Relaxed structures from a DFT study of an O vacancy holding one H in amorphous In-Ga-Zn oxide (In:Ga:Zn = 2:3:1)

They can include metastable forms and reference structures, such as a clean host or a free molecule. Learned potentials proposed many of the starting structures, and made any amorphous part.

A periodic cell (Ga36HIn24O101Zn12, charge -1), relaxed in r2SCAN:
174
Lattice="12.9499 0 0 0 12.9499 0 0 0 12.9499" pbc="T T T"
O 11.757 9.6 0.012
In 4.424 2.632 0.075
O 0.313 6.799 0.08
Ga 12.817 12.91 0.112
H 7.528 3.266 0.172
O 0.86 1.471 0.399
Zn 9.482 6.182 0.392
Zn 10.038 10.378 0.51
O 6.205 8.831 0.687
O 4.778 0.637 0.805
O 6.603 11.408 0.943
O 1.436 11.827 0.886
O 0.314 3.932 1.025
O 9.733 2.089 1.117
Ga 7.733 12.804 1.137
In 6.383 5.131 1.378
O 9.416 12.152 1.398
In 11.096 3.969 1.537
In 12.307 8.231 1.486
In 2.84 0.237 1.594
Ga 7.974 2.721 1.584
O 3.2 5.525 1.625
O 10.304 7.209 1.744
O 11.995 12.541 1.732
O 2.92 2.372 1.799
O 1.857 8.358 1.811
O 5.428 3.306 1.914
In 1.165 5.654 1.923
In 3.914 7.675 2.103
Ga 10.615 0.727 2.215
Ga 6.541 9.95 2.211
O 9.985 9.836 2.347
O 7.335 1.176 2.355
In 0.85 2.37 2.448
O 8.047 4.341 2.503
O 5.601 6.512 2.678
Zn 5.465 1.234 2.815
O 4.831 9.581 2.831
O 11.739 2.184 2.958
In 3.695 3.93 3.044
O 12.874 6.831 3.045
Ga 9.42 8.253 3.012
In 0.461 11.616 2.993
O 7.616 8.481 3.055
O 12.784 9.573 3.108
O 4.128 12.595 3.208
O 1.478 0.532 3.313
Ga 9.258 11.283 3.268
Zn 11.174 5.905 3.356
O 7.416 11.204 3.468
O 1.51 4.12 3.646
Ga 1.548 8.701 3.706
O 10.088 12.873 3.832
Ga 4.044 10.864 3.86
Ga 6.639 7.223 4.003
O 3.048 7.642 4.093
O 2.198 10.572 4.077
O 4.507 2.123 4.283
Ga 8.324 4.322 4.36
O 10.491 7.644 4.435
Zn 3.074 0.827 4.568
O 9.125 2.55 4.573
O 7.912 6.138 4.724
In 11.132 3.031 4.819
O 4.467 4.792 4.81
O 10.12 4.998 4.806
O 9.974 10.514 4.861
In 11.729 9.34 5.006
O 12.564 11.53 5.085
Zn 6.851 11.784 5.274
O 4.993 11.097 5.415
O 7.027 3.53 5.522
Ga 1.331 4.301 5.542
O 5.708 7.808 5.47
O 0.734 8.762 5.524
Ga 10.956 12.497 5.459
Ga 5.188 3.267 5.574
In 3.941 6.59 5.695
Ga 9.456 6.645 5.757
O 11.355 1.294 5.982
Ga 8.087 2.026 6.017
O 12.461 4.213 5.968
O 6.956 0.601 6.078
O 2.41 2.95 6.061
O 1.902 5.986 6.107
O 2.411 0.108 6.186
In 1.443 11.214 6.167
O 8.656 8.302 6.271
Ga 9.362 10.103 6.565
O 7.565 10.537 6.735
Ga 0.947 7.438 6.772
Ga 6.88 8.519 6.754
O 11.07 9.374 7.138
Ga 4.476 10.734 7.121
O 10.197 11.908 7.078
Ga 2.079 1.62 7.227
O 5.105 2.765 7.332
O 2.815 10.121 7.269
O 12.223 6.938 7.397
O 9.841 5.979 7.475
Ga 11.959 5.07 7.601
Zn 5.833 0.92 7.695
O 8.96 2.264 7.692
O 4.379 5.94 7.748
O 5.557 9.352 7.843
In 11.062 1.657 7.982
O 0.418 1.716 8.07
O 7.052 7.214 8.158
O 0.686 11.378 8.165
O 5.168 12.076 8.216
O 1.927 7.773 8.27
O 0.715 4.803 8.392
In 11.619 10.999 8.379
Ga 5.05 4.246 8.499
Zn 6.751 10.907 8.514
Ga 8.726 6.795 8.718
O 2.976 1.14 8.809
O 11.258 3.688 8.76
In 2.443 5.814 8.843
Ga 11.511 7.882 8.88
O 11.736 0.108 9.231
In 5.275 7.704 9.212
Ga 7.972 2.527 9.284
O 6.697 3.941 9.332
O 9.68 8.354 9.292
In 2.048 9.69 9.285
O 6.902 1.041 9.366
Zn 0.306 3.25 9.414
O 3.434 3.981 9.37
In 1.023 0.113 9.529
O 12.573 9.264 9.543
O 7.986 10.995 9.897
Zn 4.247 12.741 9.961
O 3.851 8.955 10.101
O 11.702 6.474 10.196
Ga 3.03 2.428 10.257
O 8.728 5.809 10.27
O 2.531 11.732 10.278
O 5.02 6.002 10.376
O 9.294 0.388 10.476
Ga 9.135 9.707 10.467
O 10.714 10.746 10.538
In 10.484 4.599 10.582
Ga 7.496 12.739 10.646
O 1.221 1.993 10.687
O 9.018 2.987 10.803
Ga 10.948 12.606 10.827
O 1.943 6.287 10.874
O 6.531 8.407 10.909
In 6.871 5.216 11.017
O 5.782 12.024 11.063
O 4.267 1.523 11.214
O 12.755 4.158 11.253
Ga 0.166 5.994 11.318
Ga 12.481 9.999 11.323
O 12.844 11.928 11.438
O 1.345 9.483 11.507
In 4.802 9.19 11.933
Ga 9.399 1.577 12.037
In 3.641 5.62 11.995
O 2.738 3.679 12.115
Zn 2.191 11.154 12.129
O 11.164 0.828 12.247
O 8.96 9.201 12.243
Ga 0.948 3.057 12.332
O 7.749 0.675 12.426
O 5.469 4.535 12.501
Ga 7.44 8.18 12.486
O 10.388 4.735 12.646
Zn 1.857 8.096 12.719
Ga 5.266 12.092 12.796
O 7.61 6.341 12.904
O 3.756 7.579 12.865
O 3.949 10.825 12.887

A periodic cell (Ga36HIn24O101Zn12, charge -1), relaxed in HSE06:
174
Lattice="12.9499 0 0 0 12.9499 0 0 0 12.9499" pbc="T T T"
O 11.766 9.577 0.002
In 4.405 2.641 0.069
O 0.341 6.791 0.087
Ga 12.817 12.913 0.11
H 7.524 3.277 0.164
O 0.847 1.477 0.393
Zn 9.489 6.177 0.399
Zn 10.043 10.354 0.508
O 6.226 8.853 0.682
O 4.74 0.636 0.789
O 1.443 11.844 0.878
O 0.306 3.919 1.031
O 6.589 11.427 0.965
O 9.739 2.084 1.12
Ga 7.735 12.808 1.142
In 6.368 5.122 1.37
O 9.413 12.158 1.41
In 11.096 3.963 1.525
In 12.318 8.226 1.487
In 2.828 0.243 1.603
Ga 7.986 2.718 1.573
O 3.169 5.543 1.739
O 10.305 7.231 1.737
O 12.002 12.543 1.731
O 2.9 2.364 1.817
O 1.88 8.393 1.829
O 5.384 3.316 1.89
In 1.142 5.62 1.938
In 3.893 7.643 2.137
Ga 10.618 0.721 2.22
Ga 6.536 9.951 2.218
O 7.317 1.189 2.338
O 9.974 9.843 2.342
In 0.833 2.357 2.448
O 8.013 4.327 2.503
O 5.62 6.524 2.656
Zn 5.443 1.261 2.789
O 4.826 9.582 2.829
O 11.737 2.175 2.969
O 12.873 6.832 3.021
Ga 9.422 8.264 3.014
In 0.456 11.616 2.994
In 3.671 3.918 3.059
O 7.619 8.485 3.063
O 12.786 9.579 3.103
O 4.114 12.593 3.204
O 1.464 0.524 3.305
Zn 11.162 5.91 3.336
Ga 9.257 11.286 3.268
O 7.42 11.203 3.472
O 1.477 4.088 3.66
Ga 1.556 8.722 3.715
O 10.1 12.865 3.837
Ga 4.039 10.862 3.858
Ga 6.645 7.219 3.996
O 3.055 7.672 4.127
O 2.193 10.582 4.092
O 4.503 2.131 4.288
Ga 8.323 4.318 4.353
O 10.488 7.651 4.431
Zn 3.072 0.823 4.556
O 9.127 2.555 4.588
O 7.915 6.133 4.714
In 11.126 3.036 4.812
O 4.459 4.79 4.809
O 10.116 4.996 4.791
O 9.976 10.495 4.844
In 11.729 9.345 4.999
O 12.568 11.535 5.082
Zn 6.846 11.784 5.279
O 4.981 11.099 5.416
O 7.029 3.528 5.516
Ga 1.313 4.3 5.548
O 5.716 7.779 5.472
O 0.716 8.749 5.513
Ga 10.97 12.511 5.461
Ga 5.19 3.275 5.577
In 3.937 6.578 5.694
Ga 9.455 6.642 5.744
O 11.351 1.309 5.989
Ga 8.089 2.035 6.027
O 12.444 4.211 5.971
O 6.968 0.607 6.088
O 2.398 2.967 6.085
O 1.89 5.988 6.099
O 2.386 0.124 6.172
In 1.437 11.236 6.176
O 8.656 8.292 6.274
Ga 9.369 10.094 6.544
Ga 6.881 8.51 6.749
O 7.574 10.524 6.728
Ga 0.938 7.44 6.767
O 11.073 9.388 7.123
Ga 4.476 10.733 7.122
O 10.206 11.9 7.059
Ga 2.062 1.624 7.221
O 5.117 2.791 7.339
O 2.804 10.162 7.295
O 12.23 6.937 7.434
O 9.842 5.976 7.458
Ga 11.959 5.069 7.602
Zn 5.844 0.929 7.699
O 8.967 2.265 7.7
O 4.365 5.936 7.739
O 5.555 9.35 7.831
In 11.069 1.671 7.982
O 0.415 1.716 8.083
O 7.063 7.233 8.172
O 0.662 11.4 8.153
O 5.173 12.076 8.211
O 1.932 7.778 8.253
O 0.721 4.793 8.377
In 11.616 10.998 8.367
Ga 5.056 4.264 8.516
Zn 6.765 10.914 8.495
Ga 8.74 6.794 8.706
O 2.971 1.136 8.793
O 11.261 3.696 8.769
In 2.434 5.812 8.809
Ga 11.534 7.869 8.923
O 11.726 0.12 9.225
In 5.293 7.722 9.218
Ga 7.98 2.531 9.291
O 6.702 3.937 9.35
O 9.702 8.34 9.302
In 2.063 9.675 9.293
O 6.92 1.043 9.366
Zn 0.305 3.257 9.425
O 3.443 3.997 9.395
In 1.018 0.115 9.518
O 12.59 9.266 9.547
O 7.969 10.979 9.908
Zn 4.242 12.725 9.962
O 3.855 8.936 10.114
Ga 3.04 2.415 10.221
O 8.733 5.791 10.247
O 11.715 6.465 10.225
O 5.053 5.995 10.335
O 2.513 11.731 10.264
O 9.291 0.357 10.494
Ga 9.149 9.712 10.454
O 10.726 10.744 10.511
In 10.485 4.598 10.587
O 1.247 2 10.684
Ga 7.492 12.739 10.651
O 9.049 2.966 10.796
O 1.949 6.274 10.839
Ga 10.955 12.6 10.818
O 6.507 8.389 10.93
In 6.884 5.224 11.017
O 5.781 12.054 11.074
O 4.264 1.55 11.211
O 12.774 4.155 11.262
Ga 0.187 5.984 11.331
Ga 12.497 9.999 11.323
O 12.84 11.924 11.441
O 1.356 9.474 11.515
In 3.658 5.618 11.913
Ga 9.405 1.558 12.033
In 4.79 9.148 11.96
Zn 2.195 11.151 12.125
O 11.16 0.809 12.245
O 2.741 3.715 12.163
O 8.959 9.204 12.223
Ga 0.966 3.059 12.335
O 7.757 0.677 12.434
O 5.471 4.558 12.489
Ga 7.446 8.183 12.486
O 10.393 4.734 12.637
Zn 1.869 8.096 12.749
Ga 5.261 12.086 12.804
O 7.619 6.344 12.898
O 3.758 7.528 12.879
O 3.959 10.807 12.855

A periodic cell (Ga36In24O102Zn12), relaxed in r2SCAN:
174
Lattice="12.9499 0 0 0 12.9499 0 0 0 12.9499" pbc="T T T"
O 11.785 9.617 0.078
O 8.027 6.452 0.235
In 11.536 3.136 0.341
O 0.234 6.912 0.291
Ga 0.018 12.925 0.416
O 0.248 1.808 0.549
Zn 10.041 10.315 0.536
Zn 9.769 5.846 0.642
O 6.364 8.907 0.647
O 4.897 0.793 0.672
O 1.669 12.176 0.782
O 6.631 11.506 1.017
Ga 7.979 12.71 1.024
In 6.632 5.229 1.21
O 2.488 2.63 1.407
O 3.051 5.589 1.44
O 9.541 11.945 1.506
In 3.025 0.539 1.61
O 10.122 2.077 1.625
Ga 8.346 2.621 1.625
O 5.484 3.485 1.628
In 12.27 8.374 1.67
O 1.91 8.57 1.849
In 1.044 5.677 1.938
O 10.53 6.91 1.989
O 12.095 12.591 1.995
O 12.383 4.272 2.063
In 3.945 7.783 2.093
O 7.511 1.099 2.24
Ga 6.638 9.948 2.193
O 8.291 4.332 2.309
O 10.194 9.585 2.357
O 5.633 6.486 2.555
Zn 5.667 1.091 2.694
In 0.714 2.539 2.729
In 3.739 3.993 2.708
Ga 10.83 0.826 2.767
O 4.915 9.595 2.803
O 7.742 8.362 3.038
Ga 9.533 8.065 3.123
O 4.252 12.601 3.111
O 0.127 7.005 3.237
O 1.658 0.662 3.285
O 12.843 9.691 3.282
Ga 9.425 11.094 3.3
In 0.573 11.739 3.28
Zn 11.495 5.799 3.421
O 7.567 11.05 3.456
O 1.679 4.211 3.67
O 12.041 1.845 3.777
Ga 1.514 8.633 3.752
Ga 4.068 10.879 3.779
O 4.491 2.154 3.89
Ga 6.734 7.083 3.9
O 3.1 7.684 4.062
O 10.114 12.701 4.079
Ga 8.499 4.252 4.173
O 2.247 10.653 4.168
O 9.268 2.494 4.516
Zn 3.205 0.831 4.561
O 4.464 4.796 4.558
O 8.095 6.046 4.644
O 10.616 7.562 4.589
O 10.326 4.886 4.688
O 9.945 10.205 4.885
O 7.01 3.407 5.038
Ga 5.182 3.257 5.238
In 11.814 9.292 5.159
Zn 6.933 11.607 5.205
In 11.187 2.994 5.27
O 5.033 11.076 5.326
O 12.596 11.665 5.288
O 5.834 7.652 5.381
Ga 1.465 4.321 5.565
In 3.961 6.54 5.551
O 0.838 8.759 5.654
Ga 10.988 12.601 5.731
Ga 8.004 1.965 5.762
Ga 9.637 6.467 5.762
O 6.949 0.489 5.872
O 2.57 2.936 5.97
O 2.663 0.092 6.211
O 12.62 4.259 6.163
O 1.937 6.005 6.159
In 1.489 11.285 6.287
O 11.108 1.321 6.499
Ga 9.441 10.006 6.647
O 8.767 7.978 6.667
Ga 6.887 8.367 6.728
O 7.607 10.283 6.659
Ga 1.105 7.467 6.942
O 5.19 2.717 7.005
Ga 4.45 10.742 7.002
O 11.165 9.423 7.22
O 10.113 11.82 7.183
Ga 2.427 1.659 7.252
O 2.814 10.144 7.351
Zn 5.825 0.8 7.48
O 8.617 2.462 7.468
O 10.055 5.82 7.497
O 4.404 5.946 7.524
O 5.465 9.284 7.635
O 12.409 6.987 7.681
Ga 12.025 5.092 7.777
O 0.782 1.683 8.053
Ga 4.861 4.216 8.098
O 5.253 11.981 8.116
O 6.914 7.243 8.299
O 0.71 11.371 8.283
In 10.366 1.583 8.431
O 2.208 7.76 8.411
Zn 6.721 10.703 8.418
Ga 8.774 7.002 8.475
In 11.623 11.065 8.509
O 3.31 1.125 8.814
O 11.306 3.564 8.902
O 0.621 4.864 8.85
In 4.814 7.746 8.881
Ga 7.525 2.72 8.967
O 3.288 3.853 8.986
O 6.371 4.138 9.146
O 6.841 1.021 9.173
In 2.442 5.788 9.186
Ga 11.653 7.835 9.174
O 11.87 0.246 9.337
Zn 0.373 3.057 9.329
O 9.826 8.373 9.343
In 2.069 9.804 9.402
In 1.132 0.195 9.496
O 12.624 9.305 9.727
O 8.003 10.896 9.75
Zn 4.399 12.73 9.871
O 9.338 0.46 10.002
O 8.607 5.965 10.021
O 3.989 9.233 10.091
Ga 3.314 2.479 10.226
O 4.446 6.16 10.19
O 8.809 3.062 10.25
O 2.565 11.858 10.327
In 10.183 4.704 10.35
Ga 9.261 9.77 10.447
Ga 7.551 12.66 10.377
In 6.596 5.793 10.524
O 11.683 6.381 10.453
O 10.739 10.923 10.566
O 1.488 2.01 10.799
Ga 10.945 12.905 10.924
O 4.764 1.664 10.967
O 5.855 11.997 10.995
O 6.523 7.909 11.076
O 1.854 6.357 11.16
Ga 12.486 10.171 11.454
Ga 0.127 5.925 11.616
O 1.371 9.685 11.621
Ga 8.911 1.888 11.682
O 12.551 12.156 11.768
O 3.227 3.644 11.926
In 4.949 9.154 11.926
O 10.739 1.549 11.953
O 8.057 0.253 12.174
O 0.226 4.164 12.217
In 3.66 5.71 12.187
O 8.98 9.295 12.19
Zn 2.404 11.25 12.174
O 5.717 4.936 12.264
O 10.31 4.521 12.417
Ga 1.598 2.917 12.517
In 5.393 2.727 12.596
Ga 7.625 8.107 12.558
O 7.708 2.824 12.845
Zn 1.815 8.203 12.804
Ga 5.386 12.133 12.762
O 3.761 7.717 12.903
O 4.116 10.828 12.882

A periodic cell (Ga36HIn24O101Zn12, charge +1), relaxed in r2SCAN:
174
Lattice="12.9499 0 0 0 12.9499 0 0 0 12.9499" pbc="T T T"
O 11.765 9.648 0.035
O 0.341 6.949 0.13
In 11.637 3.238 0.221
Ga 0.35 12.88 0.354
Zn 10.004 10.375 0.459
O 0.282 1.887 0.562
Zn 9.455 5.779 0.633
O 6.281 8.74 0.651
O 5.041 0.712 0.778
O 6.764 11.355 0.956
In 6.55 5.13 1.242
O 1.534 11.592 1.188
Ga 8.507 2.465 1.311
O 3.133 5.578 1.428
O 2.691 2.5 1.53
O 9.515 11.98 1.506
In 3.036 0.173 1.634
O 10.287 2.17 1.647
O 5.351 3.489 1.602
In 12.184 8.367 1.609
O 12.536 4.333 1.84
O 12.136 12.585 1.797
In 1.129 5.817 1.904
O 10.305 6.879 1.859
O 1.941 8.391 1.929
Ga 7.813 12.471 1.922
O 8.241 4.193 2.12
In 3.976 7.729 2.123
Ga 6.625 9.812 2.152
O 7.462 1.241 2.32
O 10.197 9.541 2.267
Ga 10.975 0.799 2.618
In 0.827 2.542 2.638
O 5.659 6.453 2.56
Zn 5.582 1.303 2.733
In 3.698 4.008 2.827
O 4.933 9.583 2.847
Zn 11.413 5.68 3.143
O 12.871 6.95 3.081
Ga 9.494 8.056 3.091
O 7.693 8.442 3.081
In 0.581 11.657 3.134
O 1.674 0.602 3.249
O 12.861 9.618 3.229
O 4.348 12.594 3.195
Ga 9.615 11.045 3.273
O 7.644 11.222 3.392
O 12.151 1.857 3.631
O 1.677 4.282 3.65
Ga 1.633 8.768 3.781
Ga 6.714 7.089 3.922
Ga 4.125 10.882 3.874
O 4.463 2.217 4.016
Ga 8.493 4.158 4.015
O 10.238 12.676 3.962
O 3.129 7.648 4.121
O 2.305 10.604 4.18
O 9.28 2.423 4.432
O 10.275 4.843 4.451
O 8.095 6.01 4.463
O 10.598 7.537 4.5
Zn 3.074 0.952 4.601
O 4.494 4.824 4.685
O 9.934 10.101 4.818
In 11.21 3.004 5.021
O 7.092 3.412 5.095
In 11.826 9.231 5.099
O 12.588 11.532 5.176
Ga 5.272 3.285 5.316
Zn 6.95 11.634 5.26
O 5.84 7.639 5.421
O 5.064 11.027 5.442
Ga 1.386 4.371 5.538
Ga 9.599 6.442 5.624
O 0.852 8.773 5.594
Ga 11.059 12.549 5.625
In 3.992 6.574 5.686
Ga 8.125 1.946 5.78
O 6.986 0.524 5.884
O 2.313 2.894 6.006
O 12.519 4.334 5.996
O 2.38 0.169 6.175
O 11.372 1.294 6.22
O 1.988 5.993 6.237
In 1.411 11.297 6.302
O 8.77 8.001 6.544
Ga 9.442 9.946 6.595
O 7.599 10.28 6.619
Ga 6.899 8.371 6.754
Ga 1.034 7.481 6.858
O 10.09 11.782 7.005
O 5.194 2.728 7.064
Ga 4.449 10.67 7.121
Ga 1.93 1.638 7.245
O 11.197 9.421 7.225
O 9.987 5.792 7.326
O 8.943 2.38 7.424
O 2.754 10.223 7.418
Zn 5.865 0.816 7.487
O 12.303 7.019 7.473
Ga 11.989 5.151 7.638
O 4.433 6.008 7.768
O 5.503 9.24 7.787
In 11.026 1.83 8.144
Ga 5.025 4.215 8.195
O 7.034 7.147 8.228
O 0.526 11.674 8.21
O 5.243 12.01 8.182
O 0.369 1.769 8.3
Ga 8.866 6.942 8.415
O 1.978 7.802 8.379
Zn 6.755 10.695 8.394
O 0.69 4.815 8.519
In 11.502 11.164 8.496
O 2.972 1.148 8.732
O 11.283 3.788 8.816
Ga 7.866 2.648 8.907
In 2.433 5.81 8.858
Ga 11.635 8.044 8.925
O 6.651 4.056 9.018
O 7.081 0.985 9.079
O 3.491 4 9.169
O 9.77 8.456 9.223
O 11.274 0.204 9.346
In 5.255 7.643 9.274
In 2.055 9.707 9.423
O 12.655 9.452 9.633
O 8.142 10.991 9.595
In 1.073 0.21 9.652
Zn 0.278 3.381 9.712
Zn 4.309 12.715 9.88
O 8.833 5.974 10.032
Ga 3.198 2.46 10.076
O 11.731 6.639 10.241
O 3.872 8.93 10.152
O 2.584 11.747 10.209
Ga 7.531 12.62 10.295
O 8.88 3.064 10.378
Ga 9.221 9.754 10.442
In 10.451 4.752 10.505
In 7.028 5.317 10.686
O 10.714 10.904 10.665
O 1.426 2.158 10.767
O 5.076 6.023 10.759
O 4.581 1.559 10.858
O 1.912 6.176 10.897
O 6.57 8.473 10.857
O 5.938 12.095 11.053
Ga 10.838 12.88 11.103
O 8.909 0.157 11.39
Ga 0.135 6.108 11.394
Ga 12.486 10.213 11.411
O 12.51 4.32 11.456
O 1.372 9.75 11.631
O 12.676 12.243 11.63
O 10.924 1.666 11.838
Ga 9.082 1.998 11.899
O 3.213 3.622 12.042
In 4.859 9.193 11.953
O 6.543 3.886 12.201
In 3.494 5.747 12.153
O 8.965 9.231 12.184
Zn 2.408 11.383 12.157
H 7.345 3.328 12.35
Ga 7.515 8.13 12.4
O 9.973 4.363 12.528
O 2.273 0.481 12.623
Ga 1.905 2.331 12.63
In 4.909 2.518 12.678
O 7.686 6.309 12.807
Ga 5.492 12.105 12.812
O 3.686 7.733 12.915
Zn 1.798 8.417 12.924
O 4.13 10.899 12.888

A periodic cell (Ga36HIn24O101Zn12, charge +1), relaxed in HSE06:
174
Lattice="12.9499 0 0 0 12.9499 0 0 0 12.9499" pbc="T T T"
O 11.779 9.635 0.031
O 0.35 6.949 0.121
In 11.629 3.232 0.205
Ga 0.354 12.884 0.362
O 0.281 1.893 0.547
Zn 10.007 10.343 0.459
Zn 9.456 5.811 0.589
O 6.292 8.752 0.643
O 5.027 0.733 0.758
O 6.756 11.357 0.975
In 6.564 5.146 1.247
O 1.541 11.615 1.213
Ga 8.498 2.455 1.322
O 3.1 5.581 1.428
O 2.671 2.505 1.529
O 9.521 11.954 1.507
O 10.283 2.151 1.633
O 5.319 3.558 1.551
In 12.198 8.388 1.622
In 3.03 0.199 1.657
O 12.536 4.33 1.812
O 12.161 12.603 1.82
In 1.108 5.816 1.883
O 10.292 6.879 1.851
O 1.951 8.402 1.942
Ga 7.828 12.455 1.925
O 8.22 4.175 2.131
In 3.967 7.718 2.14
Ga 6.614 9.809 2.152
O 7.448 1.22 2.308
O 10.22 9.532 2.274
Ga 10.989 0.809 2.627
In 0.802 2.559 2.603
O 5.67 6.468 2.557
Zn 5.567 1.193 2.77
In 3.69 4.007 2.799
O 4.939 9.554 2.867
O 12.855 6.947 3.046
Zn 11.394 5.683 3.119
Ga 9.5 8.054 3.087
O 7.703 8.447 3.077
In 0.601 11.663 3.149
O 4.406 12.514 3.08
O 12.874 9.628 3.241
O 1.676 0.631 3.261
Ga 9.631 11.043 3.272
O 7.664 11.22 3.398
O 12.148 1.891 3.628
O 1.67 4.265 3.639
Ga 1.651 8.783 3.793
Ga 6.723 7.102 3.92
Ga 4.128 10.882 3.87
O 4.454 2.208 4.001
Ga 8.499 4.164 4.015
O 10.261 12.674 3.958
O 3.133 7.645 4.133
O 2.311 10.608 4.192
O 9.283 2.432 4.447
O 10.277 4.842 4.446
O 8.101 6.014 4.459
O 10.595 7.543 4.502
Zn 2.893 1.197 4.687
O 4.47 4.805 4.667
O 9.963 10.104 4.815
In 11.205 3.008 5.027
O 7.099 3.418 5.094
In 11.837 9.227 5.101
O 12.61 11.543 5.186
Ga 5.286 3.281 5.284
Zn 6.948 11.633 5.26
O 5.849 7.617 5.428
O 5.054 11.034 5.445
Ga 1.37 4.373 5.512
Ga 9.596 6.451 5.622
O 0.844 8.738 5.584
Ga 11.072 12.553 5.625
In 3.999 6.554 5.675
Ga 8.126 1.956 5.787
O 6.995 0.532 5.882
O 2.225 2.838 5.972
O 12.514 4.331 5.998
O 2.34 0.191 6.205
O 11.368 1.303 6.226
O 1.992 5.972 6.224
In 1.404 11.329 6.336
O 8.765 8.007 6.542
Ga 9.451 9.941 6.581
O 7.608 10.277 6.619
Ga 6.897 8.373 6.756
Ga 1.043 7.461 6.854
O 5.177 2.74 7.034
O 10.104 11.77 6.989
Ga 4.444 10.669 7.123
O 11.202 9.425 7.23
Ga 1.878 1.634 7.29
O 9.987 5.81 7.321
O 8.935 2.379 7.431
O 2.742 10.25 7.44
Zn 5.874 0.814 7.481
O 12.321 7.01 7.495
Ga 12.003 5.146 7.644
O 4.434 6 7.755
O 5.501 9.243 7.786
In 11.012 1.833 8.147
Ga 5.024 4.213 8.178
O 7.037 7.163 8.235
O 0.503 11.711 8.232
O 5.24 12.01 8.181
O 0.337 1.755 8.353
Ga 8.868 6.941 8.415
O 1.997 7.787 8.366
Zn 6.762 10.706 8.382
O 0.706 4.794 8.514
In 11.496 11.173 8.492
O 2.952 1.165 8.746
O 11.274 3.794 8.81
Ga 7.865 2.64 8.917
In 2.433 5.803 8.862
Ga 11.647 8.042 8.933
O 6.643 4.042 9.011
O 7.089 0.976 9.082
O 3.497 4.002 9.161
O 9.782 8.441 9.231
O 11.174 0.196 9.322
In 5.263 7.643 9.275
In 2.071 9.684 9.437
O 12.68 9.442 9.635
O 8.132 10.982 9.613
In 1.113 0.205 9.68
Zn 0.27 3.377 9.731
Zn 4.331 12.715 9.901
O 8.818 5.953 10.022
Ga 3.206 2.475 10.085
O 11.735 6.631 10.245
O 3.867 8.896 10.162
O 2.599 11.738 10.214
Ga 7.542 12.618 10.309
O 8.88 3.054 10.381
Ga 9.236 9.755 10.433
In 10.445 4.752 10.495
In 7.016 5.302 10.67
O 10.733 10.894 10.652
O 1.445 2.157 10.778
O 5.08 6.022 10.759
O 4.585 1.573 10.854
O 1.915 6.154 10.896
O 6.548 8.469 10.864
O 5.953 12.124 11.078
Ga 10.839 12.883 11.092
O 8.917 0.149 11.404
O 12.509 4.317 11.45
Ga 0.136 6.1 11.395
Ga 12.497 10.212 11.408
O 1.38 9.754 11.64
O 12.673 12.248 11.633
O 10.93 1.666 11.827
Ga 9.091 1.989 11.901
O 3.229 3.62 12.049
In 4.852 9.17 11.96
O 6.567 3.885 12.19
In 3.494 5.741 12.151
O 8.967 9.22 12.166
Zn 2.417 11.383 12.173
H 7.371 3.344 12.338
Ga 7.509 8.135 12.39
O 9.997 4.383 12.515
O 2.265 0.476 12.642
Ga 1.919 2.326 12.632
In 4.936 2.527 12.666
O 7.679 6.318 12.809
Ga 5.488 12.11 12.831
O 3.696 7.714 12.93
Zn 1.807 8.406 12.93
O 4.146 10.885 12.859
